Relaxed structures from a DFT study of these cases:
- a Si dangling bond (backed by three Si) with P in place of the Si near the interface of Al2O3 on Si(001)
- a Si dangling bond (backed by three Si) near the interface of Al2O3 on Si(001)

They can include metastable forms and reference structures, such as a clean host or a free molecule. Learned potentials proposed many of the starting structures, and made any amorphous part.

A periodic cell (Al54H3O93PSi103, charge +1, net moment 1 μB), relaxed in r2SCAN:
254
Lattice="10.8885 0 0 0 10.8885 0 0.0498 0.3116 31.9149" pbc="T T T"
O 1.452 4.255 0.039
O 4.034 7.107 0.108
Si 8.369 2.587 0.54
Si 0.234 5.303 0.517
Si 5.104 5.931 0.519
Si 6.007 10.437 0.483
Si 7.742 8.772 0.63
Si 10.697 0.449 0.668
Si 2.565 3.198 0.683
Si 3.038 8.268 0.706
Si 6.869 1.346 1.835
Si 1.382 6.972 1.798
Si 6.807 6.983 1.827
Si 1.435 1.559 1.945
Si 9.565 4.173 1.869
Si 9.497 9.707 1.876
Si 4.107 4.351 1.974
Si 4.314 9.689 1.991
Si 5.521 2.852 3.144
Si 2.848 0.17 3.225
Si 8.21 5.603 3.154
Si 0.04 8.328 3.168
Si 8.213 0.148 3.342
Si 0.014 2.867 3.313
Si 2.712 5.673 3.304
Si 5.549 8.28 3.364
Si 6.864 4.23 4.536
Si 1.427 9.689 4.543
Si 4.162 1.552 4.59
Si 1.389 4.26 4.634
Si 9.564 6.971 4.553
Si 9.576 1.512 4.676
Si 4.114 6.971 4.665
Si 6.889 9.653 4.698
Si 5.503 5.575 5.949
Si 0.085 0.141 5.966
Si 5.499 0.173 5.984
Si 2.781 2.891 5.964
Si 8.205 2.906 5.975
Si 0.029 5.628 5.969
Si 8.256 8.297 6.012
Si 2.759 8.355 5.978
Si 1.429 1.517 7.333
Si 6.863 1.533 7.343
Si 4.144 4.24 7.321
Si 9.571 4.261 7.336
Si 6.86 6.936 7.334
Si 1.409 6.981 7.331
Si 4.126 9.7 7.34
Si 9.621 9.68 7.337
Si 2.776 0.16 8.72
Si 8.25 0.162 8.69
Si 0.049 2.884 8.694
Si 5.494 2.896 8.699
Si 2.79 5.61 8.68
Si 8.223 5.603 8.722
Si 0.071 8.337 8.717
Si 5.499 8.323 8.692
Si 4.152 1.524 10.048
Si 1.42 4.258 10.036
Si 6.888 9.684 10.038
Si 9.585 1.522 10.082
Si 6.862 4.237 10.067
Si 4.148 6.956 10.063
Si 9.585 6.992 10.057
Si 1.413 9.69 10.091
Si 5.561 0.194 11.394
Si 2.764 2.869 11.393
Si 0.065 5.636 11.402
Si 5.545 5.622 11.446
Si 2.782 8.313 11.431
Si 8.229 8.334 11.449
Si 0.044 0.155 11.475
Si 8.195 2.871 11.453
Si 4.181 4.188 12.704
Si 9.556 4.297 12.721
Si 4.209 9.698 12.679
Si 1.421 1.535 12.799
Si 1.401 6.974 12.81
Si 6.917 6.971 12.849
Si 6.876 1.499 12.876
Si 9.537 9.704 12.853
Si 2.839 5.538 14.029
Si 10.854 2.931 14.077
Si 5.547 8.428 14.117
Si 2.877 11.017 14.056
Si 5.467 2.878 14.195
Si 8.285 5.58 14.235
Si 10.891 8.333 14.209
Si 8.21 0.151 14.335
Si 4.164 6.987 15.277
Si 1.439 4.202 15.352
Si 1.439 9.783 15.398
Si 4.106 1.477 15.565
Si 9.631 1.608 15.609
Si 6.874 4.185 15.552
Si 9.599 6.963 15.676
Si 6.778 9.691 15.726
P 0.542 0.604 16.601
Si 2.146 2.293 16.566
Si 2.669 8.186 16.624
Si 5.697 5.889 16.662
Si 0.521 5.829 16.757
Si 7.971 8.095 17.047
Si 5.594 0.439 17.117
Si 8.004 2.696 17.081
O 1.568 7.051 17.112
O 6.855 6.9 17.287
O 6.969 1.381 17.517
H 4.904 5.329 17.772
O 3.604 8.736 17.802
O 2.193 2.419 18.207
O 0.433 5.06 18.187
O 8.525 8.749 18.398
O 8.316 3.345 18.495
O 5.175 0.38 18.736
Al 1.549 0.827 19.186
Al 1.029 3.632 19.244
O 1.437 10.002 19.221
Al 7.003 0.873 19.445
Al 3.732 8.246 19.458
O 8.763 0.601 19.603
O 0.305 2.044 19.617
O 2.46 4.674 19.622
O 5.433 7.607 19.589
O 5.376 4.706 19.815
Al 1.142 6.045 19.782
O 7.907 5.602 19.864
Al 8.637 9.625 19.944
O 2.238 7.468 19.985
Al 6.243 6.142 20.051
O 10.678 7.208 20.098
Al 7.645 3.769 20.171
O 6.57 2.306 20.308
Al 0.839 8.781 20.343
O 6.897 10.141 20.306
Al 4.38 0.201 20.417
O 2.824 1.032 20.459
O 0.207 4.678 20.544
Al 9.827 1.589 20.618
Al 3.878 4.422 20.581
Al 9.118 6.608 20.716
O 4.267 9.389 20.695
O 10.16 9.629 20.807
Al 6.013 8.698 20.976
O 8.079 8.094 21.086
O 9.068 3.112 21.177
O 4.095 3.007 21.607
O 6.097 6.622 21.787
O 5.22 0.719 21.895
O 10.624 0.93 22.026
Al 2.732 1.912 22.007
O 6.917 4.054 22.048
O 3.406 5.491 22.009
Al 5.824 2.494 22.06
O 1.377 9.214 22.097
Al 10.446 4.401 22.15
O 9.079 5.666 22.243
O 1.476 3.151 22.334
Al 10.639 10.033 22.511
O 6.208 9.133 22.735
Al 4.648 6.462 22.76
O 7.348 1.663 22.897
Al 8.205 8.439 22.888
Al 6.657 10.924 22.901
Al 8.311 3.109 22.982
Al 2.167 4.646 22.978
O 0.715 5.609 23.037
Al 7.219 5.569 23.105
O 9.995 8.303 23.175
O 8.344 10.214 23.24
O 2.149 0.921 23.323
O 3.976 7.958 23.26
Al 2.423 8.767 23.398
Al 0.392 1.779 23.535
O 10.053 3.15 23.468
Al 10.899 6.988 23.941
O 5.282 2.73 23.951
O 5.483 5.565 23.989
O 7.651 7.145 23.957
O 10.73 10.832 24.233
O 7.936 4.338 24.314
Al 4.975 9.179 24.271
O 2.981 4.115 24.422
O 5.734 10.828 24.493
O 1.461 7.842 24.568
Al 4.745 4.199 24.704
O 3.204 9.778 24.687
Al 9.117 10.487 24.831
Al 2.16 0.446 25.077
Al 5.078 1.424 25.08
O 1.033 2.045 25.309
O 10.25 6.15 25.348
Al 8.864 5.059 25.59
Al 7.392 7.679 25.646
O 5.703 8.291 25.642
O 3.45 1.577 25.694
O 8.547 9.049 25.695
Al 2.309 3.154 25.853
O 8.556 0.615 26.181
Al 1.987 8.432 26.197
O 7.718 6.098 26.443
O 1.439 10.217 26.419
O 4.489 4.344 26.48
O 5.876 2.023 26.554
O 1.845 4.909 26.552
O 9.866 4.226 26.811
O 3.462 7.44 26.751
Al 0.275 5.741 26.909
Al 3.389 5.706 27.056
Al 7.353 1.374 27.172
O 0.788 7.518 27.18
Al 5.18 8.114 27.413
Al 8.226 9.754 27.36
O 2.732 2.89 27.727
Al 4.726 2.866 27.671
O 7.245 8.291 27.674
Al 0.408 10.867 27.721
Al 9.668 2.98 27.99
O 9.939 9.727 27.953
O 7.958 2.648 28.177
Al 7.61 6.591 28.168
O 7.049 10.889 28.21
O 10.617 1.524 28.326
O 5.649 6.544 28.256
O 4.676 9.424 28.383
O 9.428 6.894 28.537
Al 10.638 8.134 28.484
O 0.509 5.228 28.679
O 4.43 1.354 28.769
O 3.313 5.281 28.839
Al 2.701 1.541 28.94
Al 1.903 4.196 28.854
O 1.793 10.941 28.919
O 5.597 3.776 28.954
Al 5.452 10.755 29.111
O 7.954 5.225 29.293
Al 4.997 5.401 29.407
Al 7.279 3.637 29.526
Al 9.807 5.412 29.613
O 9.9 3.514 29.682
O 1.648 2.697 29.89
O 0.565 8.576 29.89
Al 10.854 2.077 30.162
Al 1.401 9.944 30.362
O 5.707 10.923 30.834
O 0.392 0.434 31.023
O 5.52 5.561 31.028
O 7.528 3.167 31.155
O 10.284 6.016 31.167
H 8.218 8.705 31.163
H 3.434 2.889 31.521
O 2.618 9.635 31.501
O 9.786 1.994 31.885

A periodic cell (Al54H3O93PSi103, charge +2), relaxed in r2SCAN:
254
Lattice="10.8885 0 0 0 10.8885 0 0.0498 0.3116 31.9149" pbc="T T T"
O 1.456 4.257 0.037
O 4.033 7.108 0.105
Si 8.368 2.584 0.531
Si 0.235 5.3 0.509
Si 5.101 5.929 0.511
Si 6.008 10.435 0.475
Si 7.743 8.77 0.619
Si 10.695 0.446 0.659
Si 2.568 3.196 0.673
Si 3.036 8.27 0.696
Si 6.869 1.344 1.828
Si 1.381 6.972 1.788
Si 6.806 6.982 1.816
Si 1.435 1.558 1.935
Si 9.565 4.17 1.86
Si 9.495 9.705 1.867
Si 4.105 4.351 1.968
Si 4.314 9.687 1.984
Si 5.52 2.85 3.137
Si 8.209 5.601 3.146
Si 2.847 0.169 3.216
Si 0.038 8.327 3.16
Si 8.212 0.145 3.336
Si 0.015 2.865 3.305
Si 2.709 5.673 3.297
Si 5.549 8.276 3.357
Si 6.862 4.229 4.525
Si 9.562 6.969 4.54
Si 1.425 9.688 4.532
Si 4.16 1.551 4.58
Si 1.387 4.259 4.623
Si 9.576 1.51 4.664
Si 4.112 6.97 4.655
Si 6.887 9.651 4.687
Si 5.502 5.572 5.944
Si 0.084 0.138 5.962
Si 5.496 0.171 5.979
Si 2.779 2.889 5.959
Si 8.204 2.904 5.97
Si 0.027 5.627 5.964
Si 8.255 8.294 6.008
Si 2.757 8.355 5.974
Si 1.425 1.517 7.322
Si 6.861 1.532 7.332
Si 4.14 4.24 7.312
Si 9.568 4.26 7.326
Si 6.857 6.936 7.323
Si 1.406 6.982 7.32
Si 4.125 9.7 7.332
Si 9.619 9.679 7.327
Si 2.773 0.161 8.719
Si 8.248 0.162 8.687
Si 0.048 2.883 8.693
Si 5.492 2.895 8.696
Si 2.788 5.61 8.679
Si 8.22 5.603 8.721
Si 0.069 8.337 8.715
Si 5.498 8.323 8.692
Si 4.149 1.524 10.04
Si 1.417 4.258 10.028
Si 9.582 6.992 10.05
Si 6.886 9.685 10.031
Si 9.581 1.523 10.073
Si 6.859 4.236 10.059
Si 4.144 6.956 10.057
Si 1.41 9.691 10.083
Si 5.559 0.194 11.396
Si 2.763 2.87 11.396
Si 0.062 5.636 11.403
Si 5.54 5.62 11.448
Si 2.782 8.316 11.433
Si 0.04 0.156 11.474
Si 8.192 2.873 11.454
Si 8.228 8.336 11.452
Si 4.18 4.186 12.705
Si 9.553 4.298 12.715
Si 4.207 9.701 12.677
Si 1.416 1.535 12.792
Si 1.397 6.977 12.804
Si 6.912 6.97 12.842
Si 9.533 9.709 12.849
Si 6.871 1.502 12.872
Si 2.835 5.541 14.036
Si 10.847 2.93 14.08
Si 5.545 8.431 14.123
Si 2.875 11.021 14.061
Si 5.465 2.881 14.209
Si 8.28 5.578 14.238
Si 10.891 8.336 14.209
Si 8.204 0.153 14.337
Si 1.438 4.194 15.346
Si 4.168 6.984 15.276
Si 1.433 9.79 15.396
Si 4.1 1.479 15.57
Si 9.624 1.606 15.607
Si 6.876 4.185 15.559
Si 9.596 6.965 15.66
Si 6.773 9.698 15.724
P 0.523 0.594 16.607
Si 2.131 2.284 16.581
Si 2.673 8.193 16.627
Si 5.696 5.889 16.672
Si 0.523 5.832 16.754
Si 5.589 0.447 17.143
Si 8.006 2.692 17.097
O 1.566 7.058 17.086
Si 7.974 8.098 17.052
O 6.858 6.906 17.271
O 6.965 1.384 17.521
H 4.909 5.329 17.785
O 3.612 8.736 17.799
O 2.183 2.415 18.215
O 0.437 5.059 18.171
O 8.539 8.755 18.388
O 8.34 3.344 18.5
O 5.167 0.385 18.752
Al 1.551 0.835 19.212
O 1.443 10.011 19.208
Al 0.994 3.643 19.266
Al 7.003 0.864 19.474
Al 3.746 8.241 19.46
O 8.762 0.596 19.61
O 0.297 2.043 19.629
O 5.446 7.604 19.582
O 2.427 4.673 19.651
O 5.345 4.722 19.809
Al 1.137 6.057 19.793
O 7.908 5.592 19.869
O 2.242 7.474 19.972
Al 8.644 9.61 19.951
Al 6.243 6.133 20.064
O 10.682 7.227 20.091
Al 7.675 3.762 20.19
O 6.577 2.317 20.306
Al 0.846 8.794 20.342
O 6.902 10.122 20.297
Al 4.367 0.2 20.445
O 2.813 1.035 20.484
O 0.136 4.714 20.515
Al 9.827 1.569 20.637
Al 3.863 4.427 20.594
Al 9.142 6.577 20.727
O 4.27 9.383 20.699
O 10.171 9.642 20.804
Al 6.019 8.687 20.982
O 8.101 8.081 21.084
O 9.083 3.096 21.195
O 4.091 3.008 21.614
O 6.104 6.635 21.789
O 5.245 0.717 21.891
O 10.627 0.924 22.046
Al 2.687 1.961 22.007
O 6.925 4.056 22.045
O 3.418 5.51 22.014
Al 5.827 2.498 22.066
O 1.385 9.223 22.098
Al 10.492 4.373 22.161
O 1.459 3.237 22.255
O 9.091 5.644 22.257
Al 10.635 10.024 22.517
O 6.217 9.135 22.735
Al 4.663 6.469 22.771
O 7.361 1.665 22.897
Al 8.211 8.432 22.885
Al 6.672 10.927 22.904
Al 8.325 3.11 22.991
Al 2.178 4.677 22.982
O 0.726 5.633 23.031
Al 7.235 5.563 23.111
O 10.002 8.305 23.176
O 8.355 10.209 23.233
O 2.115 0.993 23.341
O 3.983 7.958 23.272
Al 2.434 8.772 23.399
O 10.069 3.135 23.493
Al 0.346 1.726 23.604
O 5.292 2.73 23.947
Al 10.906 6.995 23.95
O 5.493 5.557 23.991
O 7.657 7.142 23.958
O 10.717 10.831 24.25
O 7.942 4.332 24.32
Al 4.985 9.19 24.267
O 2.976 4.099 24.414
O 5.762 10.832 24.5
O 1.468 7.858 24.576
O 3.227 9.828 24.633
Al 4.743 4.194 24.702
Al 9.102 10.479 24.836
Al 2.189 0.454 25.085
Al 5.095 1.427 25.079
O 1.027 2.024 25.362
O 10.257 6.149 25.35
Al 8.867 5.061 25.592
Al 7.388 7.676 25.646
O 5.701 8.294 25.642
O 3.467 1.588 25.697
O 8.543 9.043 25.698
Al 2.308 3.154 25.861
O 8.558 0.612 26.184
Al 1.972 8.414 26.22
O 7.72 6.098 26.444
O 1.462 10.204 26.414
O 4.484 4.341 26.477
O 1.846 4.91 26.548
O 5.884 2.026 26.555
O 9.868 4.228 26.814
O 3.458 7.441 26.753
Al 0.274 5.732 26.912
Al 3.39 5.704 27.058
Al 7.355 1.37 27.175
O 0.78 7.507 27.193
Al 5.18 8.114 27.414
Al 8.228 9.749 27.365
O 2.732 2.891 27.733
Al 4.725 2.862 27.666
O 7.242 8.289 27.68
Al 0.414 10.869 27.702
O 9.947 9.726 27.948
Al 9.67 2.977 27.988
O 7.961 2.644 28.179
Al 7.608 6.588 28.17
O 7.05 10.886 28.213
O 10.621 1.522 28.323
O 5.646 6.54 28.252
O 4.671 9.42 28.387
O 9.422 6.894 28.548
Al 10.633 8.133 28.495
O 0.508 5.221 28.683
O 4.431 1.35 28.765
O 3.311 5.281 28.841
Al 2.702 1.538 28.938
Al 1.905 4.193 28.86
O 1.791 10.938 28.913
O 5.594 3.771 28.952
Al 5.451 10.752 29.106
O 7.951 5.22 29.293
Al 4.997 5.395 29.402
Al 7.277 3.632 29.521
Al 9.802 5.406 29.611
O 9.899 3.508 29.684
O 1.652 2.691 29.897
O 0.561 8.569 29.904
Al 10.857 2.07 30.149
Al 1.4 9.941 30.353
O 5.704 10.923 30.832
O 0.389 0.43 31.018
O 5.518 5.556 31.025
O 7.521 3.164 31.155
O 10.277 6.012 31.168
H 8.222 8.701 31.155
H 3.445 2.888 31.519
O 2.616 9.643 31.5
O 9.782 1.989 31.887

A periodic cell (Al54H3O93PSi103), relaxed in HSE06:
254
Lattice="10.8885 0 0 0 10.8885 0 0.0498 0.3116 31.9149" pbc="T T T"
O 1.43 4.237 0.093
O 4.023 7.101 0.136
Si 0.222 5.295 0.547
Si 5.099 5.931 0.536
Si 6.004 10.431 0.511
Si 8.371 2.587 0.556
Si 10.698 0.465 0.685
Si 2.55 3.191 0.728
Si 3.026 8.257 0.734
Si 7.738 8.775 0.674
Si 1.375 6.963 1.829
Si 6.87 1.344 1.852
Si 9.553 4.173 1.898
Si 6.797 6.983 1.857
Si 9.5 9.718 1.9
Si 1.424 1.559 1.99
Si 4.11 4.348 1.991
Si 4.305 9.685 2.01
Si 5.524 2.851 3.164
Si 8.201 5.605 3.181
Si 0.039 8.331 3.191
Si 2.846 0.167 3.253
Si 0.005 2.871 3.345
Si 2.715 5.669 3.325
Si 8.215 0.154 3.363
Si 5.542 8.282 3.386
Si 4.165 1.552 4.612
Si 6.861 4.229 4.563
Si 9.562 6.973 4.575
Si 1.426 9.687 4.571
Si 9.572 1.515 4.706
Si 1.391 4.26 4.659
Si 4.112 6.971 4.69
Si 6.888 9.656 4.716
Si 0.087 0.144 5.985
Si 5.503 0.175 6
Si 2.783 2.892 5.981
Si 8.204 2.909 5.998
Si 0.032 5.632 5.984
Si 5.503 5.577 5.966
Si 8.256 8.301 6.027
Si 2.76 8.354 5.998
Si 4.146 4.241 7.34
Si 1.433 1.519 7.354
Si 6.864 1.534 7.367
Si 9.576 4.264 7.354
Si 6.863 6.938 7.353
Si 1.411 6.982 7.353
Si 4.13 9.702 7.357
Si 9.623 9.682 7.356
Si 2.784 0.161 8.729
Si 8.256 0.165 8.7
Si 0.055 2.889 8.703
Si 5.497 2.899 8.71
Si 2.796 5.612 8.69
Si 8.23 5.607 8.73
Si 0.075 8.34 8.727
Si 5.504 8.327 8.699
Si 1.428 4.26 10.049
Si 4.157 1.526 10.062
Si 9.593 1.526 10.095
Si 6.869 4.242 10.077
Si 4.155 6.959 10.075
Si 9.593 6.994 10.072
Si 1.419 9.693 10.102
Si 6.894 9.685 10.051
Si 5.571 0.197 11.395
Si 2.773 2.871 11.393
Si 0.076 5.64 11.404
Si 5.558 5.63 11.444
Si 2.788 8.316 11.431
Si 8.237 8.337 11.448
Si 0.056 0.161 11.477
Si 8.202 2.876 11.45
Si 4.19 4.197 12.702
Si 9.566 4.299 12.723
Si 4.218 9.699 12.681
Si 1.432 1.54 12.808
Si 1.413 6.977 12.817
Si 6.887 1.504 12.88
Si 6.928 6.978 12.856
Si 9.55 9.704 12.854
Si 2.853 5.542 14.018
Si 2.892 11.024 14.05
Si 10.868 2.936 14.067
Si 5.557 8.43 14.106
Si 5.481 2.887 14.178
Si 8.303 5.59 14.224
Si 10.903 8.339 14.203
Si 8.226 0.157 14.323
Si 1.444 4.216 15.347
Si 4.177 6.99 15.277
Si 1.463 9.78 15.392
Si 6.893 4.192 15.538
Si 4.122 1.49 15.557
Si 9.651 1.612 15.603
Si 9.612 6.97 15.681
Si 6.795 9.693 15.716
Si 2.164 2.311 16.541
P 0.581 0.622 16.578
Si 5.726 5.895 16.647
Si 2.679 8.179 16.613
Si 0.528 5.834 16.746
Si 7.984 8.106 17.027
Si 5.62 0.445 17.082
Si 8.021 2.7 17.059
O 1.574 7.053 17.11
O 6.867 6.915 17.286
O 6.993 1.382 17.501
H 4.949 5.328 17.765
O 3.596 8.724 17.808
O 2.184 2.437 18.188
O 0.448 5.073 18.191
O 8.527 8.755 18.39
O 8.314 3.338 18.484
O 5.206 0.386 18.711
Al 1.544 0.829 19.148
Al 1.046 3.631 19.225
O 1.413 10.01 19.24
Al 7.016 0.88 19.413
Al 3.715 8.247 19.457
O 8.772 0.597 19.6
O 0.316 2.047 19.616
O 2.467 4.676 19.633
O 5.41 7.59 19.633
O 5.376 4.699 19.829
Al 1.137 6.04 19.767
O 7.902 5.592 19.867
Al 8.637 9.625 19.93
O 2.225 7.469 19.994
Al 6.242 6.132 20.069
O 10.672 7.197 20.103
Al 7.647 3.759 20.15
O 6.575 2.299 20.3
Al 0.828 8.775 20.343
O 6.905 10.153 20.303
Al 4.398 0.22 20.374
O 2.838 1.041 20.421
O 0.223 4.665 20.546
Al 9.835 1.589 20.605
Al 3.879 4.415 20.589
Al 9.108 6.608 20.708
O 4.267 9.412 20.665
O 10.144 9.61 20.819
Al 6.002 8.727 20.954
O 8.063 8.086 21.079
O 9.066 3.108 21.166
O 4.097 2.998 21.611
O 6.112 6.577 21.811
O 5.216 0.719 21.877
O 10.617 0.92 22.019
Al 2.745 1.882 21.989
Al 5.831 2.485 22.047
O 3.41 5.473 22.028
O 6.921 4.036 22.052
Al 10.433 4.404 22.136
O 1.364 9.195 22.103
O 9.078 5.668 22.236
O 1.495 3.117 22.355
Al 10.635 10.026 22.509
O 6.191 9.126 22.719
Al 4.656 6.448 22.766
O 7.343 1.653 22.895
Al 8.2 8.426 22.876
Al 6.646 10.916 22.883
Al 8.31 3.1 22.966
Al 2.165 4.624 22.98
O 0.713 5.588 23.039
Al 7.218 5.558 23.099
O 9.987 8.292 23.183
O 8.325 10.198 23.243
O 2.15 0.885 23.3
O 3.973 7.948 23.251
O 10.055 3.143 23.444
Al 2.416 8.746 23.394
Al 0.406 1.782 23.505
Al 10.896 6.973 23.934
O 5.282 2.725 23.956
O 5.482 5.558 24.006
O 7.648 7.139 23.954
O 10.72 10.823 24.227
O 7.95 4.335 24.307
Al 4.969 9.167 24.261
O 2.974 4.127 24.444
O 5.713 10.818 24.472
O 1.46 7.82 24.564
Al 4.743 4.189 24.705
O 3.187 9.746 24.695
Al 9.111 10.468 24.823
Al 2.146 0.43 25.059
Al 5.077 1.415 25.073
O 1.043 2.035 25.284
O 10.267 6.131 25.349
Al 8.872 5.053 25.584
Al 7.391 7.674 25.64
O 5.703 8.291 25.639
O 3.446 1.553 25.664
O 8.55 9.033 25.692
Al 2.33 3.119 25.844
O 8.529 0.583 26.181
Al 1.994 8.427 26.185
O 7.733 6.097 26.438
O 1.439 10.213 26.425
O 4.505 4.333 26.482
O 5.868 1.997 26.56
O 1.854 4.87 26.618
O 3.466 7.429 26.749
O 9.867 4.216 26.809
Al 0.275 5.737 26.916
Al 3.417 5.696 27.06
Al 7.348 1.358 27.184
O 0.794 7.512 27.173
Al 8.227 9.752 27.348
Al 5.193 8.111 27.415
O 2.771 2.859 27.707
Al 4.742 2.859 27.685
O 7.246 8.284 27.663
Al 0.417 10.858 27.737
O 9.939 9.725 27.936
Al 9.668 2.976 27.995
O 7.96 2.639 28.176
Al 7.621 6.587 28.161
O 7.056 10.878 28.226
O 10.621 1.521 28.326
O 5.657 6.536 28.252
O 4.697 9.416 28.391
O 9.431 6.898 28.544
Al 10.64 8.137 28.471
O 0.502 5.233 28.681
O 4.445 1.349 28.794
Al 1.907 4.199 28.77
O 3.331 5.266 28.831
Al 2.716 1.545 28.948
O 1.802 10.951 28.933
O 5.616 3.775 28.961
Al 5.463 10.743 29.136
O 7.966 5.223 29.285
Al 5.009 5.397 29.415
Al 7.3 3.635 29.535
Al 9.816 5.414 29.623
O 9.899 3.51 29.679
O 1.654 2.722 29.848
O 0.559 8.613 29.864
Al 10.872 2.09 30.165
Al 1.402 9.957 30.378
O 5.716 10.904 30.856
O 0.412 0.461 31.04
O 5.514 5.579 31.034
O 7.543 3.177 31.165
O 10.294 6.003 31.18
H 8.213 8.709 31.21
O 2.596 9.611 31.522
H 3.385 2.865 31.552
O 9.793 2.005 31.895
